Relaxed structures from a DFT study of these cases:
- (cyclopentadienyl)trimethoxohafnium adsorbed on β-Si3N4(0001) with 6.0 OH and 6.0 NH per nm²
- the reaction O-H* + HfCp(OMe)3 → O-Hf(C5H5)(OMe)2* + MeOH (HfCp(OMe)3 = (cyclopentadienyl)trimethoxohafnium) on β-Si3N4(0001) with 6.0 OH and 6.0 NH per nm²
- the reaction O-H* + HfCp(OMe)3 → O-Hf(OMe)3* + CpH (HfCp(OMe)3 = (cyclopentadienyl)trimethoxohafnium) on β-Si3N4(0001) with 6.0 OH and 6.0 NH per nm²

They can include metastable forms and reference structures, such as a clean host or a free molecule. Learned potentials proposed many of the starting structures, and made any amorphous part.

A slab (C8H50HfN60O12Si45), relaxed in r2SCAN+rVV10 with the first 60 atoms held:
176
Lattice="13.1581 0 0 -6.5791 11.3953 0 0 0 30" pbc="T T F"
H 10.907 0.976 6
H 6.859 1.361 6
H 1.971 1.461 6
H 4.328 4.775 6
H 0.28 5.159 6
H 8.55 5.26 6
H -2.251 8.573 6
H 6.859 8.958 6
H 1.971 9.058 6
H 4.546 1.866 6.36
H -0.657 2.727 6.36
H 9.268 3.005 6.359
H -2.033 5.664 6.36
H 5.922 6.525 6.36
H 2.69 6.803 6.359
H 4.546 9.463 6.36
H -0.657 10.323 6.36
H -3.89 10.602 6.359
N 8.772 0 7.197
Si 10.487 0.212 7.197
Si 7.731 1.378 7.197
Si 1.52 2.207 7.197
N -0.203 2.392 7.197
N 4.609 2.426 7.197
N 8.752 2.779 7.197
N 2.193 3.798 7.197
Si 3.908 4.011 7.197
Si 1.152 5.177 7.197
Si 8.099 6.006 7.197
N -1.97 6.225 7.197
N 6.376 6.19 7.197
N 2.173 6.577 7.197
N -4.386 7.597 7.197
Si -2.672 7.809 7.197
Si 7.731 8.975 7.197
Si 1.52 9.804 7.197
N -0.203 9.989 7.197
N 4.609 10.023 7.197
N -4.406 10.375 7.197
N 4.386 0 8.649
N 10.985 1.02 8.649
N 1.97 1.372 8.649
N 6.782 1.406 8.649
Si 5.059 1.591 8.649
Si -1.152 2.42 8.649
Si 9.251 3.586 8.649
N -2.193 3.798 8.649
N 4.406 4.818 8.649
N 0.203 5.205 8.649
N 8.549 5.171 8.649
Si -1.52 5.39 8.649
Si 5.427 6.218 8.649
Si 2.672 7.384 8.649
N 4.386 7.597 8.649
N -2.173 8.617 8.649
N 1.97 8.969 8.649
N 6.782 9.003 8.649
Si 5.059 9.188 8.649
Si -1.152 10.017 8.649
Si -3.908 11.183 8.649
N 8.773 0.004 10.113
Si 10.494 0.196 10.097
Si 7.739 1.393 10.097
Si 1.505 2.209 10.099
N -0.22 2.387 10.098
N 4.615 2.413 10.097
N 8.761 2.793 10.098
N 2.197 3.795 10.114
Si 3.914 4 10.1
Si 1.163 5.183 10.101
Si 8.078 6.006 10.1
N -1.965 6.207 10.095
N 6.354 6.199 10.101
N 2.179 6.593 10.102
N 8.77 7.596 10.129
Si -2.668 7.793 10.093
Si 7.738 8.99 10.103
Si 1.51 9.81 10.101
N -0.219 9.998 10.1
N 4.618 10.004 10.103
N -4.393 10.389 10.103
N 6.796 1.43 11.548
N 0.221 5.185 11.545
Si -1.493 5.362 11.544
N -2.172 8.599 11.544
Si -1.177 10.018 11.546
N 4.383 0.013 11.648
N 11 0.98 11.553
N 1.932 1.375 11.557
Si 5.076 1.601 11.563
Si -1.165 2.394 11.559
Si 9.247 3.607 11.559
N 10.965 3.78 11.638
N 4.414 4.795 11.553
N 8.515 5.173 11.55
Si 5.406 6.208 11.566
Si 2.652 7.409 11.569
N 1.942 8.99 11.56
N 6.808 9.035 11.566
Si 5.079 9.182 11.569
Si -3.915 11.208 11.566
N 4.38 7.602 11.659
N -2.041 6.214 12.902
N 2.144 6.535 12.937
Si 10.457 0.213 13.014
Si 7.733 1.37 13.011
Si 1.527 2.223 13.022
N -0.18 2.418 12.977
N 4.555 2.453 12.965
N 8.767 2.738 12.967
Si 3.872 4.036 13.024
Si 1.137 5.174 13.029
Si 8.12 6.012 13.021
N 6.419 6.238 12.959
Si -2.679 7.77 12.981
Si 7.748 8.967 13.031
Si 1.515 9.812 13.032
N -0.207 10.022 12.988
N 4.557 10.03 12.982
N -4.37 10.329 12.979
N 8.759 0.001 13.12
N 2.176 3.801 13.142
N -4.373 7.601 13.193
H 4.108 1.824 13.631
H 9.54 2.639 13.624
H -0.501 3.124 13.638
H 6.095 6.922 13.64
H 4.109 9.401 13.646
H -0.504 10.761 13.635
H -2.128 5.645 13.735
H -3.62 10.31 13.673
H 2.694 6.734 13.765
H -1.176 9.052 13.842
H 11.832 1.393 14.234
H 8.423 4.205 14.209
O -1.988 8.578 14.24
H 6.029 9.579 14.237
H 1.875 0.449 14.279
O 10.915 1.08 14.32
O 6.767 1.339 14.32
O 2.041 1.402 14.336
H 6.022 1.958 14.256
O 4.349 4.868 14.342
O 0.178 5.175 14.347
H 5.269 5.165 14.277
O 8.581 5.157 14.331
O 6.771 8.958 14.341
O 1.979 8.998 14.354
H -0.032 6.058 14.727
H 1.268 8.46 14.787
O 0.052 7.641 15.724
O -1.96 10.667 15.68
H 4.184 1.281 15.846
H -3.629 6.55 15.784
H 1.646 6.411 16.217
C 4.633 0.47 16.429
Hf -1.491 8.873 16.445
H -4.652 8.951 16.381
C -3.353 7.163 16.629
H 5.655 0.749 16.7
C 1.016 7.18 16.675
H 1.647 8.006 17.014
C -3.906 8.422 16.957
H 4.045 0.378 17.351
H 0.533 6.737 17.552
C -2.411 6.822 17.628
H -1.812 5.923 17.651
O -0.243 9.683 17.662
C -3.297 8.866 18.154
C -2.374 7.872 18.57
H -3.491 9.801 18.66
H 0.607 11.131 18.835
C 0.263 10.093 18.89
H 1.114 9.469 19.186
H -1.738 7.924 19.44
H -0.5 10.028 19.677

A slab (C8H50HfN60O12Si45), relaxed in r2SCAN+rVV10 with the first 60 atoms held:
176
Lattice="13.1581 0 0 -6.5791 11.3953 0 0 0 30" pbc="T T F"
H 10.907 0.976 6
H 6.859 1.361 6
H 1.971 1.461 6
H 4.328 4.775 6
H 0.28 5.159 6
H 8.55 5.26 6
H -2.251 8.573 6
H 6.859 8.958 6
H 1.971 9.058 6
H 4.546 1.866 6.36
H -0.657 2.727 6.36
H 9.268 3.005 6.359
H -2.033 5.664 6.36
H 5.922 6.525 6.36
H 2.69 6.803 6.359
H 4.546 9.463 6.36
H -0.657 10.323 6.36
H -3.89 10.602 6.359
N 8.772 0 7.197
Si 10.487 0.212 7.197
Si 7.731 1.378 7.197
Si 1.52 2.207 7.197
N -0.203 2.392 7.197
N 4.609 2.426 7.197
N 8.752 2.779 7.197
N 2.193 3.798 7.197
Si 3.908 4.011 7.197
Si 1.152 5.177 7.197
Si 8.099 6.006 7.197
N -1.97 6.225 7.197
N 6.376 6.19 7.197
N 2.173 6.577 7.197
N -4.386 7.597 7.197
Si -2.672 7.809 7.197
Si 7.731 8.975 7.197
Si 1.52 9.804 7.197
N -0.203 9.989 7.197
N 4.609 10.023 7.197
N -4.406 10.375 7.197
N 4.386 0 8.649
N 10.985 1.02 8.649
N 1.97 1.372 8.649
N 6.782 1.406 8.649
Si 5.059 1.591 8.649
Si -1.152 2.42 8.649
Si 9.251 3.586 8.649
N -2.193 3.798 8.649
N 4.406 4.818 8.649
N 0.203 5.205 8.649
N 8.549 5.171 8.649
Si -1.52 5.39 8.649
Si 5.427 6.218 8.649
Si 2.672 7.384 8.649
N 4.386 7.597 8.649
N -2.173 8.617 8.649
N 1.97 8.969 8.649
N 6.782 9.003 8.649
Si 5.059 9.188 8.649
Si -1.152 10.017 8.649
Si -3.908 11.183 8.649
N 8.772 0 10.132
Si 10.493 0.198 10.098
Si 7.737 1.39 10.1
Si 1.513 2.213 10.101
N -0.216 2.4 10.097
N 4.615 2.408 10.102
N 8.765 2.789 10.098
N 2.193 3.804 10.116
Si 3.914 3.996 10.097
Si 1.16 5.194 10.097
Si 8.084 6.009 10.096
N -1.965 6.211 10.096
N 6.358 6.184 10.098
N 2.182 6.595 10.102
N -4.381 7.594 10.11
Si -2.665 7.8 10.1
Si 7.739 8.979 10.1
Si 1.502 9.804 10.103
N -0.222 9.999 10.101
N 4.616 10.007 10.097
N -4.402 10.389 10.103
Si -1.171 2.424 11.544
N 0.216 5.232 11.547
N 8.516 5.171 11.546
N 6.796 8.967 11.54
Si 5.085 9.162 11.549
N 10.988 1.012 11.55
N 1.955 1.392 11.559
N 6.8 1.434 11.558
Si 5.071 1.583 11.567
Si 9.243 3.611 11.553
N 4.416 4.783 11.553
Si -1.505 5.401 11.561
Si 5.416 6.193 11.563
Si 2.666 7.408 11.566
N 4.385 7.58 11.649
N -2.16 8.596 11.551
N 1.942 8.978 11.558
Si -1.169 10.009 11.567
Si -3.932 11.196 11.574
N 4.376 0.003 11.662
N -2.197 3.811 11.653
N 4.555 10.032 12.903
N -4.462 10.326 12.936
Si 10.493 0.189 12.995
Si 7.739 1.361 13.018
Si 1.521 2.214 13.021
N -0.194 2.437 12.974
N 4.552 2.438 12.978
N 8.773 2.733 12.964
Si 3.876 4.018 13.015
Si 1.148 5.171 13.012
Si 8.114 6.016 13.014
N 6.405 6.198 12.977
N -2.017 6.253 12.966
N 2.175 6.543 12.976
Si -2.701 7.839 13.023
Si 7.71 8.952 13.026
Si 1.55 9.819 13.032
N -0.153 10.042 12.958
N 2.176 3.806 13.129
N 8.767 7.59 13.124
N 8.795 0.014 13.194
H 9.553 2.666 13.614
H -0.457 3.2 13.602
H -2.492 5.632 13.621
H 2.947 6.449 13.635
H 6.114 6.932 13.625
H -0.487 10.717 13.644
H 4.112 1.811 13.651
H 4.412 9.5 13.756
H -4.062 10.656 13.806
H 11.97 1.499 13.968
H 6.027 1.981 14.233
H 8.435 4.23 14.224
H 5.25 5.208 14.224
H -0.58 5.764 14.207
H 1.838 8.032 14.25
O 11.141 1.022 14.29
O 1.98 1.359 14.328
O 6.764 1.355 14.329
O 4.337 4.885 14.321
O 0.156 5.134 14.311
O 8.641 5.174 14.315
O -2.217 8.658 14.344
O 6.779 8.816 14.345
H -1.3 8.962 14.274
O 2.006 8.983 14.355
H 6.172 9.49 14.724
H 1.264 1.367 15.014
H 8.855 2.115 15.708
O 4.893 10.094 15.74
H 4.859 8.037 15.925
O -0.102 1.807 15.961
H 1.476 3.076 16.378
Hf 11.576 0.547 16.538
C 4.566 8.93 16.488
C 9.311 1.734 16.607
H 3.488 8.885 16.662
H 1.947 11.05 16.67
C 0.542 2.731 16.831
H -0.091 3.608 16.993
C 9.119 0.435 17.127
H 7.375 9.774 17.065
H -5.03 11.374 17.191
H 10.512 3.459 17.344
H 5.089 8.919 17.449
C 10.177 2.44 17.473
C -5.706 10.669 17.696
H 0.765 2.268 17.799
O 6.191 11.247 17.932
C 9.865 0.337 18.325
C 10.518 1.576 18.54
H -5.246 10.381 18.646
H 3.38 10.858 18.951
H 11.191 1.799 19.352

A slab (C8H50HfN60O12Si45), relaxed in r2SCAN+rVV10 with the first 60 atoms held:
176
Lattice="13.1581 0 0 -6.5791 11.3953 0 0 0 30" pbc="T T F"
H 10.907 0.976 6
H 6.859 1.361 6
H 1.971 1.461 6
H 4.328 4.775 6
H 0.28 5.159 6
H 8.55 5.26 6
H -2.251 8.573 6
H 6.859 8.958 6
H 1.971 9.058 6
H 4.546 1.866 6.36
H -0.657 2.727 6.36
H 9.268 3.005 6.359
H -2.033 5.664 6.36
H 5.922 6.525 6.36
H 2.69 6.803 6.359
H 4.546 9.463 6.36
H -0.657 10.323 6.36
H -3.89 10.602 6.359
N 8.772 0 7.197
Si 10.487 0.212 7.197
Si 7.731 1.378 7.197
Si 1.52 2.207 7.197
N -0.203 2.392 7.197
N 4.609 2.426 7.197
N 8.752 2.779 7.197
N 2.193 3.798 7.197
Si 3.908 4.011 7.197
Si 1.152 5.177 7.197
Si 8.099 6.006 7.197
N -1.97 6.225 7.197
N 6.376 6.19 7.197
N 2.173 6.577 7.197
N -4.386 7.597 7.197
Si -2.672 7.809 7.197
Si 7.731 8.975 7.197
Si 1.52 9.804 7.197
N -0.203 9.989 7.197
N 4.609 10.023 7.197
N -4.406 10.375 7.197
N 4.386 0 8.649
N 10.985 1.02 8.649
N 1.97 1.372 8.649
N 6.782 1.406 8.649
Si 5.059 1.591 8.649
Si -1.152 2.42 8.649
Si 9.251 3.586 8.649
N -2.193 3.798 8.649
N 4.406 4.818 8.649
N 0.203 5.205 8.649
N 8.549 5.171 8.649
Si -1.52 5.39 8.649
Si 5.427 6.218 8.649
Si 2.672 7.384 8.649
N 4.386 7.597 8.649
N -2.173 8.617 8.649
N 1.97 8.969 8.649
N 6.782 9.003 8.649
Si 5.059 9.188 8.649
Si -1.152 10.017 8.649
Si -3.908 11.183 8.649
N 8.773 0.009 10.116
Si 10.494 0.203 10.098
Si 7.738 1.394 10.099
Si 1.506 2.207 10.099
N -0.22 2.397 10.099
N 4.611 2.405 10.099
N 8.766 2.793 10.098
N 2.195 3.795 10.122
Si 3.915 3.994 10.1
Si 1.159 5.183 10.098
Si 8.078 6.007 10.096
N -1.964 6.211 10.103
N 6.354 6.194 10.102
N 2.181 6.588 10.101
N 8.767 7.595 10.118
Si -2.672 7.798 10.099
Si 7.737 8.987 10.098
Si 1.516 9.812 10.098
N -0.214 9.986 10.102
N 4.619 10.013 10.097
N -4.395 10.386 10.098
N 10.998 1.003 11.548
N 6.795 1.434 11.548
N 0.214 5.184 11.543
N 8.515 5.171 11.547
N 2.004 9.004 11.541
N 6.797 9.027 11.549
N 1.939 1.368 11.552
Si 5.073 1.578 11.562
Si -1.164 2.415 11.56
Si 9.243 3.604 11.56
N 4.413 4.79 11.554
Si -1.497 5.391 11.567
Si 5.402 6.205 11.563
Si 2.661 7.405 11.564
N -2.189 8.603 11.552
Si 5.074 9.186 11.559
Si -1.152 9.991 11.57
Si -3.908 11.194 11.561
N -2.197 3.805 11.669
N 4.385 7.602 11.654
N -2.191 11.385 11.659
N 2.133 6.53 12.923
N -0.127 9.979 12.932
Si 10.472 0.23 13.012
Si 7.718 1.358 13.018
Si 1.534 2.211 13.017
N -0.172 2.419 12.973
N 4.55 2.436 12.96
N 8.757 2.735 12.966
Si 3.886 4.026 13.026
Si 1.153 5.157 13.01
Si 8.101 6.01 13.007
N 6.4 6.218 12.97
N -2.003 6.256 12.979
Si -2.69 7.83 13.016
Si 7.729 8.951 13.013
Si 1.557 9.812 13.005
N 4.577 10.049 12.971
N -4.397 10.324 12.971
N 8.777 0.016 13.146
N 8.762 7.585 13.14
N 2.188 3.79 13.161
H 4.091 1.811 13.621
H 9.538 2.625 13.612
H -0.467 3.15 13.619
H -2.466 5.621 13.629
H 6.093 6.935 13.627
H 4.098 9.427 13.623
H -3.628 10.238 13.634
H 2.47 6.911 13.8
H -0.617 10.197 13.791
H 1.862 0.416 14.211
H 11.853 1.416 14.217
H 6.002 1.997 14.191
H 8.444 4.203 14.172
H 5.307 5.176 14.199
H 6.011 9.556 14.208
O 10.941 1.092 14.323
O 2.036 1.366 14.324
O 6.753 1.394 14.333
O 4.411 4.826 14.344
O 0.181 5.116 14.33
O 8.606 5.156 14.309
H -0.49 5.815 14.3
O -2.245 8.755 14.286
O 2.139 8.95 14.268
O 6.748 8.93 14.321
H -1.851 8.299 15.065
H 1.719 9.121 15.142
H -3.267 6.72 15.865
H 1.924 11.197 16.144
H 2.061 4.699 16.153
H -2.112 5.405 16.154
O -1.355 7.322 16.365
H 6.8 0.051 16.529
H 3.429 5.758 16.516
C -2.425 6.401 16.482
O 0.863 9.48 16.564
C 1.104 10.86 16.784
C 2.44 5.447 16.853
O 1.572 6.548 16.888
Hf 0.258 7.813 17.396
H -2.77 6.329 17.519
H 2.524 4.996 17.848
H 1.376 11.039 17.828
H -2.369 8.16 19.133
C -1.313 8.088 19.344
H -0.653 10.21 19.266
C -0.408 9.169 19.41
H -0.987 5.889 19.549
C -0.583 6.891 19.552
C 0.884 8.643 19.666
C 0.773 7.238 19.765
H 1.797 9.215 19.753
H 1.586 6.548 19.935

A slab (C8H50HfN60O12Si45), relaxed in r2SCAN+rVV10 with the first 60 atoms held:
176
Lattice="13.1581 0 0 -6.5791 11.3953 0 0 0 30" pbc="T T F"
H 10.907 0.976 6
H 6.859 1.361 6
H 1.971 1.461 6
H 4.328 4.775 6
H 0.28 5.159 6
H 8.55 5.26 6
H -2.251 8.573 6
H 6.859 8.958 6
H 1.971 9.058 6
H 4.546 1.866 6.36
H -0.657 2.727 6.36
H 9.268 3.005 6.359
H -2.033 5.664 6.36
H 5.922 6.525 6.36
H 2.69 6.803 6.359
H 4.546 9.463 6.36
H -0.657 10.323 6.36
H -3.89 10.602 6.359
N 8.772 0 7.197
Si 10.487 0.212 7.197
Si 7.731 1.378 7.197
Si 1.52 2.207 7.197
N -0.203 2.392 7.197
N 4.609 2.426 7.197
N 8.752 2.779 7.197
N 2.193 3.798 7.197
Si 3.908 4.011 7.197
Si 1.152 5.177 7.197
Si 8.099 6.006 7.197
N -1.97 6.225 7.197
N 6.376 6.19 7.197
N 2.173 6.577 7.197
N -4.386 7.597 7.197
Si -2.672 7.809 7.197
Si 7.731 8.975 7.197
Si 1.52 9.804 7.197
N -0.203 9.989 7.197
N 4.609 10.023 7.197
N -4.406 10.375 7.197
N 4.386 0 8.649
N 10.985 1.02 8.649
N 1.97 1.372 8.649
N 6.782 1.406 8.649
Si 5.059 1.591 8.649
Si -1.152 2.42 8.649
Si 9.251 3.586 8.649
N -2.193 3.798 8.649
N 4.406 4.818 8.649
N 0.203 5.205 8.649
N 8.549 5.171 8.649
Si -1.52 5.39 8.649
Si 5.427 6.218 8.649
Si 2.672 7.384 8.649
N 4.386 7.597 8.649
N -2.173 8.617 8.649
N 1.97 8.969 8.649
N 6.782 9.003 8.649
Si 5.059 9.188 8.649
Si -1.152 10.017 8.649
Si -3.908 11.183 8.649
Si 10.494 0.2 10.1
Si 7.74 1.383 10.098
Si 1.501 2.209 10.1
N -0.223 2.401 10.1
N 4.617 2.41 10.099
N 8.757 2.792 10.1
N 2.192 3.798 10.126
Si 3.913 3.997 10.1
Si 1.159 5.189 10.099
Si 8.089 6.013 10.099
N -1.966 6.209 10.099
N 6.361 6.194 10.101
N 2.189 6.586 10.098
N -4.386 7.603 10.116
Si -2.665 7.797 10.097
Si 7.74 8.992 10.096
Si 1.506 9.805 10.097
N -0.22 9.988 10.099
N 4.612 10.005 10.098
N -4.394 10.392 10.101
N 2.197 11.391 10.114
N 10.998 0.994 11.55
N 6.797 1.379 11.543
N 1.941 8.964 11.547
N 6.797 9.032 11.546
N 1.939 1.379 11.554
Si 5.085 1.581 11.559
Si -1.173 2.41 11.564
Si 9.229 3.604 11.568
N 4.408 4.802 11.553
N 0.218 5.233 11.552
N 8.541 5.194 11.552
Si -1.508 5.383 11.562
Si 5.417 6.204 11.563
Si 2.67 7.4 11.559
N -2.162 8.589 11.551
Si 5.075 9.189 11.562
Si -1.163 10.001 11.562
Si -3.913 11.208 11.564
N 10.956 3.802 11.658
N 4.39 7.598 11.663
N -2.194 11.39 11.662
N 4.575 2.452 12.935
N 8.707 2.727 12.929
Si 10.464 0.234 13.022
Si 7.728 1.351 13.015
Si 1.535 2.221 13.022
N -0.168 2.436 12.962
Si 3.9 4.008 13.015
Si 1.152 5.159 13.015
Si 8.116 6.011 13.02
N -2.024 6.239 12.974
N 6.41 6.22 12.976
N 2.188 6.529 12.97
Si -2.696 7.821 13.014
Si 7.729 8.967 13.008
Si 1.538 9.807 13.013
N -0.17 10.003 12.975
N 4.566 10.044 12.968
N -4.4 10.34 12.972
N -4.394 7.608 13.136
N 2.194 11.381 13.128
N 2.197 3.804 13.17
H -0.488 3.131 13.634
H -2.477 5.614 13.639
H 2.964 6.43 13.623
H 6.105 6.949 13.621
H 4.087 9.423 13.621
H -3.624 10.238 13.626
H -0.46 10.734 13.625
H 4.291 1.865 13.711
H 9.173 3.004 13.784
H 1.84 0.428 14.219
H 5.301 5.2 14.223
H -0.578 5.774 14.195
H 1.874 8.012 14.204
H -1.313 9.01 14.208
H 5.998 9.569 14.192
O 10.946 1.058 14.342
O 2.009 1.379 14.336
H 11.855 1.382 14.252
O 4.393 4.855 14.334
O 0.16 5.15 14.315
O 8.642 5.165 14.309
O -2.226 8.687 14.319
O 6.74 8.948 14.31
O 2.054 8.962 14.315
O 6.816 1.237 14.358
H 6.191 1.928 14.628
H 7.946 4.962 14.979
H 4.438 0.461 15.274
H 7.376 7.027 15.798
O 4.877 2.352 15.974
H 1.997 4.759 16.071
O 6.628 5.113 16.08
C 4.519 1.008 16.219
H 2.482 6.451 16.305
C 6.965 6.401 16.593
H 3.547 0.953 16.713
H 5.275 0.504 16.829
C 2.43 5.466 16.782
Hf 5.266 3.969 17.02
H 6.081 6.91 16.994
O 3.709 5.062 17.182
H 7.715 6.318 17.386
H 1.767 5.545 17.649
H 7.11 1.562 18.044
H 8.16 4.002 18.342
C 6.624 2.408 18.509
C 7.177 3.694 18.665
H 4.61 1.607 19.043
C 5.302 2.436 19.024
C 6.198 4.525 19.267
C 5.046 3.737 19.503
H 6.31 5.571 19.508
H 4.119 4.088 19.928

A slab (C8H50HfN60O12Si45), relaxed in r2SCAN+rVV10 with the first 60 atoms held:
176
Lattice="13.1581 0 0 -6.5791 11.3953 0 0 0 30" pbc="T T F"
H 10.907 0.976 6
H 6.859 1.361 6
H 1.971 1.461 6
H 4.328 4.775 6
H 0.28 5.159 6
H 8.55 5.26 6
H -2.251 8.573 6
H 6.859 8.958 6
H 1.971 9.058 6
H 4.546 1.866 6.36
H -0.657 2.727 6.36
H 9.268 3.005 6.359
H -2.033 5.664 6.36
H 5.922 6.525 6.36
H 2.69 6.803 6.359
H 4.546 9.463 6.36
H -0.657 10.323 6.36
H -3.89 10.602 6.359
N 8.772 0 7.197
Si 10.487 0.212 7.197
Si 7.731 1.378 7.197
Si 1.52 2.207 7.197
N -0.203 2.392 7.197
N 4.609 2.426 7.197
N 8.752 2.779 7.197
N 2.193 3.798 7.197
Si 3.908 4.011 7.197
Si 1.152 5.177 7.197
Si 8.099 6.006 7.197
N -1.97 6.225 7.197
N 6.376 6.19 7.197
N 2.173 6.577 7.197
N -4.386 7.597 7.197
Si -2.672 7.809 7.197
Si 7.731 8.975 7.197
Si 1.52 9.804 7.197
N -0.203 9.989 7.197
N 4.609 10.023 7.197
N -4.406 10.375 7.197
N 4.386 0 8.649
N 10.985 1.02 8.649
N 1.97 1.372 8.649
N 6.782 1.406 8.649
Si 5.059 1.591 8.649
Si -1.152 2.42 8.649
Si 9.251 3.586 8.649
N -2.193 3.798 8.649
N 4.406 4.818 8.649
N 0.203 5.205 8.649
N 8.549 5.171 8.649
Si -1.52 5.39 8.649
Si 5.427 6.218 8.649
Si 2.672 7.384 8.649
N 4.386 7.597 8.649
N -2.173 8.617 8.649
N 1.97 8.969 8.649
N 6.782 9.003 8.649
Si 5.059 9.188 8.649
Si -1.152 10.017 8.649
Si -3.908 11.183 8.649
N 8.773 0.004 10.113
Si 10.494 0.196 10.097
Si 7.739 1.392 10.097
Si 1.505 2.209 10.099
N -0.22 2.387 10.099
N 4.615 2.412 10.097
N 8.761 2.793 10.098
N 2.197 3.795 10.114
Si 3.914 4 10.1
Si 1.163 5.184 10.1
Si 8.078 6.006 10.099
N -1.965 6.207 10.095
N 6.354 6.199 10.101
N 2.179 6.593 10.102
N 8.77 7.596 10.128
Si -2.668 7.793 10.092
Si 7.738 8.99 10.103
Si 1.51 9.81 10.101
N -0.219 9.998 10.099
N 4.617 10.004 10.103
N -4.393 10.389 10.103
N 6.796 1.43 11.548
N 0.22 5.186 11.545
N 8.515 5.173 11.549
Si -1.494 5.362 11.545
N -2.17 8.599 11.542
Si -1.177 10.018 11.546
N 4.383 0.012 11.647
N 10.999 0.98 11.552
N 1.931 1.375 11.556
Si 5.075 1.601 11.563
Si -1.166 2.394 11.56
Si 9.246 3.607 11.559
N 10.965 3.781 11.639
N 4.414 4.794 11.553
Si 5.406 6.207 11.566
Si 2.652 7.409 11.57
N 1.942 8.99 11.56
N 6.807 9.035 11.566
Si 5.079 9.182 11.569
Si -3.915 11.208 11.566
N 4.38 7.602 11.66
N -2.041 6.215 12.904
N 2.143 6.534 12.937
Si 10.456 0.213 13.015
Si 7.732 1.37 13.011
Si 1.526 2.222 13.022
N -0.181 2.418 12.977
N 4.555 2.453 12.965
N 8.764 2.739 12.968
Si 3.872 4.035 13.024
Si 1.137 5.173 13.028
Si 8.121 6.012 13.019
N 6.419 6.234 12.96
Si -2.679 7.772 12.979
Si 7.747 8.968 13.03
Si 1.514 9.811 13.033
N -0.207 10.022 12.988
N 4.557 10.03 12.982
N -4.371 10.33 12.979
N 8.759 0.001 13.12
N 2.176 3.8 13.142
N -4.374 7.601 13.185
H 4.108 1.823 13.632
H 9.536 2.643 13.627
H -0.501 3.125 13.637
H 6.098 6.921 13.64
H 4.11 9.402 13.648
H -0.504 10.762 13.635
H -2.158 5.64 13.729
H -3.62 10.309 13.673
H 2.696 6.73 13.764
H -1.181 9.056 13.844
H 11.831 1.395 14.232
H 8.425 4.22 14.233
O -1.996 8.583 14.239
H 6.033 9.575 14.246
H 1.877 0.447 14.275
O 10.915 1.082 14.32
O 6.765 1.338 14.32
O 2.039 1.4 14.335
H 6.019 1.955 14.254
O 4.348 4.869 14.342
O 0.177 5.17 14.346
H 5.267 5.167 14.275
O 8.593 5.172 14.334
O 6.774 8.953 14.343
O 1.98 8.997 14.355
H -0.047 6.052 14.715
H 1.269 8.466 14.793
H -3.925 6.892 15.742
O 0.039 7.646 15.723
O -1.968 10.674 15.677
H 4.143 1.278 15.873
H 1.677 6.459 16.176
C 4.621 0.469 16.437
Hf -1.495 8.882 16.447
C -3.507 7.354 16.622
H 5.644 0.763 16.689
C 0.988 7.153 16.67
H -4.612 9.281 16.742
H 1.561 7.975 17.107
C -3.882 8.606 17.164
H -2.022 5.841 17.305
H 4.056 0.357 17.372
H 0.494 6.607 17.481
C -2.516 6.79 17.46
O -0.241 9.694 17.659
C -3.112 8.822 18.33
C -2.27 7.694 18.514
C 0.204 10.09 18.917
H 0.372 11.171 18.941
H -3.148 9.694 18.967
H 1.149 9.594 19.166
H -1.548 7.569 19.307
H -0.528 9.84 19.697
